Relaxed structures from a DFT study of one Rh atom on free-standing graphene with a divacancy whose 4 rim atoms are replaced by O

They can include metastable forms and reference structures, such as a clean host or a free molecule. Learned potentials proposed many of the starting structures, and made any amorphous part.

A slab (C66O4Rh, net moment 2 μB), relaxed in r2SCAN+rVV10:
71
Lattice="14.7285 0 0 -7.3642 12.7552 0 0 0 14" pbc="T T F"
O 1.85 0.439 5.987
O 7.908 10.933 5.982
C 11.687 0.295 6.134
C 11.75 1.719 6.137
O -0.575 1.821 6.098
C 1.84 1.79 6.141
C 0.623 2.496 6.144
C 12.952 2.486 6.127
C -1.818 3.888 6.15
C -1.86 8.16 6.149
C -3.091 8.874 6.141
C -3.101 10.294 6.124
C 6.734 10.266 6.139
C -4.365 11.024 6.096
C -1.867 10.995 6.149
C 5.513 10.967 6.147
O 5.499 12.342 6.102
C 9.22 0.349 6.179
C 6.746 0.358 6.209
C 6.762 1.772 6.229
C 9.241 1.761 6.187
C 10.487 2.448 6.167
C 3.058 2.498 6.232
C 5.529 2.484 6.244
C 8.001 2.474 6.213
C 0.628 3.906 6.179
C 3.069 3.907 6.245
C 5.53 3.9 6.246
C 7.994 3.888 6.22
C 10.459 3.871 6.178
C -0.6 4.619 6.165
C 1.847 4.615 6.216
C 6.758 4.601 6.236
C 9.222 4.588 6.206
C 11.672 4.595 6.165
C -3.068 6.019 6.17
C -0.614 6.028 6.172
C 1.838 6.033 6.216
C 6.751 6.015 6.242
C 9.21 6.012 6.216
C -1.849 6.738 6.163
C 0.613 6.74 6.189
C 3.065 6.733 6.236
C 7.977 6.724 6.235
C 10.426 6.733 6.194
C 3.058 8.146 6.22
C 5.514 8.143 6.245
C -4.317 8.159 6.201
C 0.604 8.154 6.18
C 4.291 8.847 6.221
C -0.628 8.866 6.155
C 1.833 8.854 6.195
C 6.73 8.857 6.228
C -0.633 10.285 6.157
C 1.837 10.273 6.185
C 4.295 10.258 6.187
C 0.604 10.987 6.177
C 3.064 10.964 6.178
C -1.861 12.414 6.214
C 0.618 12.402 6.186
C 3.087 12.385 6.162
C 4.283 0.381 6.284
C 4.299 1.784 6.26
C 4.302 4.609 6.257
C 4.297 6.022 6.255
C 5.523 6.724 6.256
C 7.968 8.14 6.251
C 9.176 8.855 6.274
C -5.602 10.302 6.33
C -4.359 12.454 6.335
Rh -4.805 11.271 8.018

A slab (C66O4Rh, net moment 3 μB), relaxed in r2SCAN+rVV10:
71
Lattice="14.7285 0 0 -7.3642 12.7552 0 0 0 14" pbc="T T F"
C 11.678 0.306 5.947
O 1.872 0.394 5.901
O -0.605 1.824 5.902
C -5.585 10.273 5.947
C 6.736 10.277 5.948
O 7.94 10.949 5.946
C 5.522 10.978 5.949
O 5.502 12.357 5.947
C 4.276 0.368 5.996
C 6.747 0.357 5.975
C 9.217 0.356 5.957
C 11.732 1.729 5.953
C 4.299 1.795 6.009
C 6.761 1.777 5.972
C 9.233 1.767 5.959
C 5.529 2.489 5.983
C 7.991 2.48 5.964
C 10.475 2.457 5.959
C 12.933 2.497 5.965
C -1.83 3.893 5.996
C 3.071 3.908 6.038
C 5.527 3.905 5.984
C 7.985 3.896 5.964
C 10.451 3.882 5.968
C -0.605 4.627 6.009
C 1.839 4.619 6.038
C 4.297 4.611 5.996
C 6.755 4.608 5.97
C 9.214 4.602 5.964
C 11.663 4.604 5.983
C -3.074 6.027 5.974
C -0.619 6.039 5.982
C 1.835 6.033 5.995
C 4.292 6.028 5.978
C 6.746 6.023 5.964
C 9.205 6.02 5.962
C -1.851 6.749 5.97
C 0.608 6.745 5.982
C 3.064 6.737 5.977
C 5.52 6.73 5.964
C 7.971 6.736 5.958
C 10.426 6.741 5.963
C 5.512 8.148 5.956
C 7.955 8.146 5.953
C -4.311 8.166 5.956
C -1.858 8.167 5.962
C 0.603 8.16 5.968
C 3.058 8.152 5.963
C -3.097 8.885 5.958
C -0.628 8.869 5.962
C 1.832 8.86 5.962
C 4.29 8.853 5.955
C 6.733 8.86 5.951
C 9.179 8.876 5.95
C -3.12 10.306 5.958
C -0.632 10.287 5.962
C 1.838 10.277 5.958
C 4.297 10.267 5.951
C -4.379 11.031 5.952
C -1.874 10.998 5.966
C 0.601 10.988 5.961
C 3.066 10.968 5.953
C -1.855 12.408 5.982
C 0.614 12.406 5.964
C 3.087 12.393 5.951
C -4.314 12.454 5.964
C 3.083 2.495 6.08
C 0.609 3.923 6.08
C 1.852 1.753 6.234
C 0.582 2.486 6.234
Rh 1.291 2.246 8.099

A slab (C66O4Rh, net moment 3 μB), relaxed in r2SCAN+rVV10:
71
Lattice="14.7285 0 0 -7.3642 12.7552 0 0 0 14" pbc="T T F"
C 9.22 0.344 6.237
C 11.673 0.304 6.241
C 6.749 0.353 6.236
C 11.748 1.72 6.233
C 1.851 1.798 6.234
C 4.304 1.789 6.232
C 6.766 1.769 6.228
C 9.241 1.757 6.231
C 10.484 2.449 6.229
C 0.646 2.502 6.225
C 3.075 2.497 6.213
C 5.53 2.479 6.22
C 8 2.47 6.224
C 12.934 2.496 6.237
C -1.816 3.89 6.236
C 0.631 3.911 6.207
C 3.074 3.907 6.188
C 5.534 3.898 6.199
C 7.996 3.885 6.215
C 10.461 3.872 6.226
C -0.597 4.621 6.222
C 1.852 4.615 6.189
C 4.308 4.607 6.185
C 6.762 4.597 6.201
C 9.224 4.589 6.219
C 11.675 4.598 6.229
C -3.064 6.02 6.226
C -0.612 6.029 6.217
C 1.842 6.033 6.189
C 4.3 6.02 6.179
C 6.754 6.011 6.193
C 9.215 6.009 6.217
C -1.846 6.743 6.225
C 0.614 6.74 6.204
C 3.068 6.731 6.182
C 5.527 6.719 6.182
C 7.981 6.723 6.207
C 10.432 6.732 6.225
C 3.06 8.143 6.189
C 5.517 8.137 6.184
C 7.966 8.13 6.214
C -4.306 8.154 6.231
C -1.855 8.162 6.229
C 0.605 8.154 6.211
C 4.293 8.843 6.188
C 6.738 8.841 6.2
C -3.094 8.879 6.236
C -0.628 8.865 6.226
C 1.834 8.852 6.206
C 9.184 8.864 6.234
C -3.118 10.302 6.245
C -0.633 10.28 6.234
C 1.837 10.27 6.223
C 4.294 10.252 6.209
C 6.735 10.251 6.218
C 5.523 10.944 6.222
C -1.874 10.993 6.242
C 0.601 10.981 6.233
C 3.065 10.96 6.229
C -1.853 12.405 6.242
C 0.618 12.397 6.235
C 3.088 12.381 6.243
O 1.849 0.414 6.315
C 4.276 0.367 6.251
O -0.564 1.812 6.275
C -5.572 10.258 6.253
O 7.933 10.94 6.277
C -4.381 11.03 6.258
O 5.518 12.337 6.275
C -4.31 12.448 6.27
Rh 14.495 0.168 7.821

A slab (C66O4Rh, net moment 2 μB), relaxed in r2SCAN+rVV10:
71
Lattice="14.7285 0 0 -7.3642 12.7552 0 0 0 14" pbc="T T F"
O 8.525 10.715 6.011
C -5.507 10.32 7.077
O 1.933 0.413 7.297
C -4.261 11.054 7.33
C 1.86 1.793 7.449
C -4.22 12.446 7.358
C 4.333 0.394 7.472
C 4.322 1.808 7.518
C 0.629 2.469 7.536
C 3.078 2.502 7.511
C -4.326 8.176 7.529
C -3.085 8.883 7.511
C 9.176 8.882 7.461
C -3.064 10.312 7.476
C 6.762 0.374 7.642
O -0.579 1.791 7.575
C 6.771 1.788 7.645
C 5.538 2.504 7.603
C -1.828 3.874 7.633
C 0.624 3.885 7.592
C 3.071 3.907 7.601
C -0.606 4.6 7.614
C 1.839 4.599 7.619
C -3.077 6.021 7.623
C -0.627 6.012 7.63
C 9.199 6.039 7.65
C -1.858 6.731 7.612
C 10.42 6.747 7.613
C -1.87 8.159 7.588
C 7.957 8.192 7.615
C -1.842 11.005 7.567
Rh 7.787 11.673 7.566
C -1.823 12.419 7.558
C 11.732 1.715 7.75
C 9.23 1.772 7.733
C 7.998 2.492 7.692
C 10.474 2.457 7.727
C 12.936 2.471 7.656
C 5.533 3.92 7.655
C 7.99 3.91 7.688
C 10.449 3.88 7.683
C 4.299 4.613 7.662
C 6.757 4.627 7.692
C 9.213 4.609 7.679
C 11.665 4.594 7.652
C 1.82 6.016 7.682
C 4.284 6.024 7.731
C 6.745 6.042 7.718
C 0.596 6.723 7.672
C 3.042 6.717 7.747
C 7.969 6.764 7.673
C 0.583 8.139 7.711
C -0.638 8.86 7.652
C -0.631 10.279 7.657
C 0.583 10.987 7.738
C 0.612 12.407 7.722
C 9.201 0.359 7.769
C 5.505 6.733 7.758
C 3.023 8.125 7.823
C 5.486 8.149 7.817
C 1.8 8.84 7.799
C 6.693 8.887 7.752
C 1.788 10.262 7.824
C 6.587 10.288 7.837
C 11.642 0.296 7.861
C 4.241 8.824 7.884
C 2.989 10.961 7.903
C 3.048 12.384 7.855
C 4.184 10.232 7.952
C 5.372 10.91 7.963
O 5.425 12.312 7.989

A slab (C66O4Rh, net moment 2 μB), relaxed in r2SCAN+rVV10:
71
Lattice="14.7285 0 0 -7.3642 12.7552 0 0 0 14" pbc="T T F"
O 5.558 12.35 5.947
C 6.771 10.271 6.043
O 7.97 10.944 6.018
C 5.564 10.986 6.041
C 4.29 0.383 6.15
C 6.759 0.368 6.122
C 9.216 0.37 6.116
C 6.778 1.784 6.128
C 9.256 1.78 6.127
C 8.018 2.487 6.129
C 8.012 3.904 6.145
C 9.235 6.023 6.147
C 8.002 6.737 6.136
C 7.987 8.146 6.107
C -4.285 8.169 6.138
C 6.763 8.86 6.103
C 9.206 8.876 6.102
C -5.562 10.277 6.081
C -3.101 10.317 6.136
C -4.364 11.046 6.119
C -1.859 11.006 6.142
C -1.844 12.419 6.133
C 0.625 12.415 6.12
C 3.087 12.405 6.135
O 1.878 0.42 6.191
C 1.859 1.797 6.217
C 4.314 1.805 6.168
C 3.082 2.51 6.201
C 5.543 2.497 6.154
C 10.514 2.46 6.184
C -1.796 3.905 6.237
C 3.091 3.921 6.219
C 5.548 3.915 6.171
C 10.484 3.881 6.18
C -0.578 4.631 6.246
C 1.87 4.628 6.241
C 4.324 4.623 6.202
C 6.779 4.615 6.157
C 9.244 4.603 6.155
C 11.697 4.607 6.205
C -3.044 6.033 6.19
C -0.591 6.039 6.233
C 1.861 6.046 6.247
C 4.32 6.037 6.213
C 6.773 6.027 6.157
C 5.548 6.737 6.181
C 10.454 6.746 6.157
C -1.827 6.754 6.206
C 0.635 6.752 6.242
C 3.09 6.753 6.241
C -1.837 8.174 6.186
C 0.626 8.166 6.233
C 3.088 8.163 6.248
C 5.542 8.155 6.166
C -3.074 8.893 6.151
C -0.608 8.878 6.199
C 4.326 8.865 6.209
C -0.616 10.292 6.166
C 1.844 10.28 6.235
C 4.346 10.277 6.175
C 0.621 10.993 6.167
C -4.307 12.471 6.151
C 11.737 0.278 6.333
C 11.78 1.741 6.261
O -0.555 1.828 6.302
C 0.642 2.5 6.257
C 12.966 2.498 6.267
C 0.651 3.914 6.252
C 1.853 8.87 6.251
C 3.093 10.984 6.259
Rh 3.596 12.153 8.053

A slab (C66O4Rh, net moment 2 μB), relaxed in r2SCAN+rVV10:
71
Lattice="14.7285 0 0 -7.3642 12.7552 0 0 0 14" pbc="T T F"
O 7.886 10.989 5.95
C 6.703 10.312 6.039
C 5.48 11 6.042
O 5.463 12.374 6.016
C 11.652 0.322 6.076
C 9.187 0.374 6.131
C 11.719 1.744 6.11
C 9.209 1.785 6.14
C 10.456 2.473 6.126
C 12.924 2.506 6.14
C -1.843 3.907 6.139
C 10.431 3.894 6.131
C 11.648 4.613 6.124
C -3.09 6.038 6.115
C -0.639 6.049 6.146
C 10.41 6.75 6.114
C -1.873 6.762 6.123
C -4.317 8.167 6.112
C -1.885 8.188 6.127
C -3.116 8.906 6.125
C -0.655 8.891 6.144
C 9.17 8.877 6.131
C 1.804 10.298 6.135
C 4.262 10.288 6.1
C 0.569 11.01 6.146
C 3.031 10.991 6.106
C 3.054 12.411 6.098
C 4.25 0.398 6.229
C 6.717 0.381 6.183
O -0.604 1.837 6.18
C 1.814 1.807 6.245
C 4.27 1.815 6.235
C 6.733 1.795 6.194
C 0.598 2.509 6.205
C 3.035 2.521 6.241
C 5.496 2.508 6.221
C 7.968 2.496 6.173
C 0.603 3.925 6.188
C 3.044 3.934 6.228
C 5.501 3.926 6.228
C 7.963 3.913 6.185
C -0.623 4.639 6.157
C 1.821 4.637 6.206
C 4.276 4.635 6.233
C 6.73 4.625 6.219
C 9.192 4.612 6.155
C 6.726 6.04 6.239
C 9.18 6.035 6.158
C 1.812 6.057 6.192
C 4.274 6.053 6.228
C 7.951 6.738 6.227
C 0.587 6.763 6.164
C 3.039 6.76 6.203
C 5.496 6.756 6.237
C 0.578 8.179 6.154
C 3.031 8.174 6.175
C 5.485 8.179 6.202
C 1.804 8.88 6.154
C 4.261 8.877 6.161
C 6.697 8.902 6.171
C -3.156 10.336 6.181
C -0.665 10.307 6.153
C -1.911 11.02 6.178
C -1.888 12.434 6.2
C 0.586 12.427 6.152
O 1.831 0.434 6.292
C 7.936 8.171 6.256
C -5.656 10.304 6.331
C -4.412 11.073 6.257
C -4.349 12.478 6.26
Rh 8.703 9.188 8.05

A slab (C66O4Rh, net moment 3 μB), relaxed in r2SCAN+rVV10:
71
Lattice="14.7285 0 0 -7.3642 12.7552 0 0 0 14" pbc="T T F"
C 6.75 0.357 5.527
C 9.197 0.352 5.529
C 1.831 6.008 5.529
C 4.291 6.017 5.544
C 0.607 6.715 5.531
C 3.056 6.714 5.511
C 0.599 8.132 5.497
C 3.047 8.128 5.482
C -0.626 8.848 5.526
C 1.82 8.837 5.463
C 4.269 8.834 5.524
C 4.232 10.247 5.515
C -0.623 10.267 5.506
C 1.811 10.257 5.46
C 0.594 10.977 5.478
C 3.022 10.959 5.481
C -1.837 12.4 5.548
C 0.608 12.398 5.501
C 3.049 12.381 5.535
C 11.638 0.291 5.623
C 4.301 0.366 5.588
C 11.724 1.716 5.641
C 4.304 1.788 5.579
C 6.761 1.774 5.554
C 9.224 1.764 5.577
C 0.62 2.454 5.646
C 3.063 2.474 5.602
C 5.526 2.486 5.565
C 7.989 2.481 5.579
C 10.469 2.451 5.619
C -1.827 3.868 5.646
C 0.623 3.875 5.606
C 3.066 3.889 5.57
C 5.528 3.905 5.574
C 7.984 3.899 5.618
C 10.446 3.874 5.644
C -0.601 4.591 5.614
C 1.841 4.589 5.567
C 4.298 4.6 5.558
C 6.755 4.614 5.609
C -0.616 6.002 5.583
C 6.748 6.031 5.645
C -1.848 6.721 5.612
C 5.515 6.73 5.596
C -1.853 8.142 5.595
C 5.505 8.149 5.622
C -3.065 10.29 5.639
C -1.844 10.987 5.55
O 1.882 0.361 5.725
O -0.59 1.787 5.68
C 1.838 1.758 5.652
C 12.934 2.467 5.662
C 9.21 4.603 5.653
C 11.665 4.585 5.65
C -3.071 6.011 5.653
C 9.201 6.027 5.699
C 10.429 6.735 5.694
C 7.97 6.755 5.723
C -4.307 8.159 5.731
C -3.078 8.866 5.661
C 5.422 10.947 5.686
O 5.418 12.325 5.708
C -4.256 12.427 5.675
C 7.955 8.177 5.826
C 6.709 8.884 5.793
C -4.289 11.016 5.761
C 9.197 8.889 5.867
C 6.626 10.303 5.922
C -5.484 10.294 6.007
Rh 7.918 11.395 6.824
O 7.74 11.434 8.54

A slab (C66O4Rh, net moment 2 μB), relaxed in r2SCAN+rVV10:
71
Lattice="14.7285 0 0 -7.3642 12.7552 0 0 0 14" pbc="T T F"
Rh 8.708 9.187 5.95
O 1.829 0.432 7.707
C 7.933 8.169 7.745
C -5.659 10.302 7.67
C -4.415 11.071 7.746
C -4.352 12.476 7.741
C 4.247 0.396 7.773
C 6.714 0.379 7.82
O -0.608 1.834 7.817
C 1.811 1.805 7.754
C 4.266 1.813 7.766
C 6.73 1.793 7.805
C 0.595 2.507 7.793
C 3.032 2.519 7.76
C 5.493 2.506 7.779
C 7.965 2.494 7.824
C 0.6 3.923 7.81
C 3.041 3.932 7.772
C 5.497 3.925 7.771
C 7.96 3.911 7.811
C -0.626 4.637 7.842
C 1.818 4.636 7.794
C 4.273 4.633 7.767
C 6.726 4.623 7.778
C 9.189 4.611 7.841
C 6.723 6.038 7.758
C 9.177 6.033 7.84
C 1.809 6.055 7.81
C 4.27 6.051 7.772
C 7.948 6.736 7.771
C 0.584 6.761 7.84
C 3.036 6.758 7.799
C 5.493 6.754 7.762
C 3.027 8.171 7.83
C 5.482 8.177 7.8
C 4.258 8.875 7.843
C 6.694 8.9 7.83
C -3.159 10.334 7.823
C -1.914 11.018 7.828
C -1.891 12.432 7.804
C 11.649 0.32 7.925
C 9.184 0.372 7.87
C 11.716 1.742 7.887
C 9.206 1.783 7.858
C 10.453 2.471 7.871
C 12.921 2.504 7.857
C -1.847 3.905 7.858
C 10.428 3.892 7.865
C 11.645 4.611 7.873
C -3.093 6.036 7.884
C -0.642 6.047 7.856
C 10.407 6.747 7.885
C -1.877 6.76 7.88
C -4.32 8.165 7.889
C -1.888 8.186 7.878
C 0.574 8.177 7.853
C -3.119 8.904 7.879
C -0.658 8.889 7.863
C 1.8 8.878 7.853
C 9.166 8.875 7.87
C -0.668 10.305 7.854
C 1.801 10.296 7.873
C 4.259 10.286 7.904
C 0.566 11.008 7.861
C 3.028 10.989 7.9
C 0.583 12.425 7.852
C 3.051 12.409 7.905
C 6.7 10.309 7.961
C 5.477 10.998 7.96
O 5.461 12.372 7.984
O 7.883 10.987 8.05

A slab (C66O4Rh, net moment 2 μB), relaxed in r2SCAN+rVV10:
71
Lattice="14.7285 0 0 -7.3642 12.7552 0 0 0 14" pbc="T T F"
O 1.938 0.464 6.837
O -0.497 1.87 6.839
C 1.919 1.852 6.899
C 0.714 2.548 6.9
C 3.142 2.516 6.946
C 0.678 3.938 6.947
C 6.786 0.338 7.031
C 4.322 0.36 6.978
C 9.283 1.734 7.045
C 11.795 1.693 7.024
C 4.356 1.782 6.965
C 6.811 1.75 7.025
C 8.044 2.449 7.04
C 10.528 2.425 7.034
C 5.578 2.465 7.004
C 12.965 2.492 6.966
C 10.504 3.848 7.033
C -1.779 3.882 6.978
C 3.125 3.914 6.991
C 5.579 3.881 7.032
C -0.565 4.623 6.965
C 1.897 4.623 6.991
C 4.355 4.598 7.035
C 11.711 4.582 7.019
C -3.031 6.005 7.031
C -0.585 6.023 7.004
C 1.875 6.03 7.035
C -1.82 6.733 7.025
C 0.642 6.732 7.032
C -1.831 8.151 7.04
C -3.07 8.866 7.045
C -3.094 10.289 7.034
C -4.361 11.021 7.024
C -1.849 10.98 7.032
C -4.255 12.434 6.966
C -1.817 12.392 7.019
Rh -7.329 12.735 6.993
C 9.251 0.322 7.059
C 11.689 0.28 7.077
C 8.041 3.861 7.05
C 6.806 4.573 7.06
C 9.264 4.563 7.052
C 4.335 5.999 7.075
C 6.791 5.982 7.092
C 9.254 5.981 7.068
C 3.098 6.714 7.075
C 5.559 6.683 7.105
C 8.018 6.691 7.097
C 10.464 6.709 7.054
C -4.277 8.132 7.058
C 0.628 8.14 7.06
C 3.078 8.115 7.104
C 5.536 8.091 7.135
C 7.998 8.091 7.119
C 1.855 8.832 7.091
C 4.309 8.8 7.135
C 6.756 8.776 7.145
C 9.213 8.832 7.088
C -0.607 8.853 7.05
C -5.532 10.222 7.076
C 1.855 10.249 7.097
C 4.292 10.198 7.146
C -0.61 10.264 7.051
C 3.078 10.932 7.12
C 0.622 10.964 7.068
C 0.648 12.376 7.054
C 3.112 12.354 7.088
C 6.72 10.167 7.157
O 7.93 10.847 7.16
C 5.515 10.863 7.158
O 5.499 12.251 7.163
